Relaxed surfaces of ZrCl2 (P63/mmc)

Miller indices refer to the conventional cell with roughly a = 3.4 Å, c = 13.0 Å. A slab's termination, or an adsorbate's site, needn't be the most stable one. Unless it was free, the lattice is the bulk crystal's, which may come from another functional.

A (0001) slab (4 Cl and 2 Zr atoms), relaxed in r2SCAN+D4:
6
Lattice="3.3959 0 0 -1.6979 2.9409 0 0 0 25.0014" pbc="T T F"
Cl 1.698 0.98 7.5
Zr 0 1.961 9.211
Cl 1.698 0.98 10.922
Cl 0 1.961 14.079
Zr 1.698 0.98 15.79
Cl 0 1.961 17.501
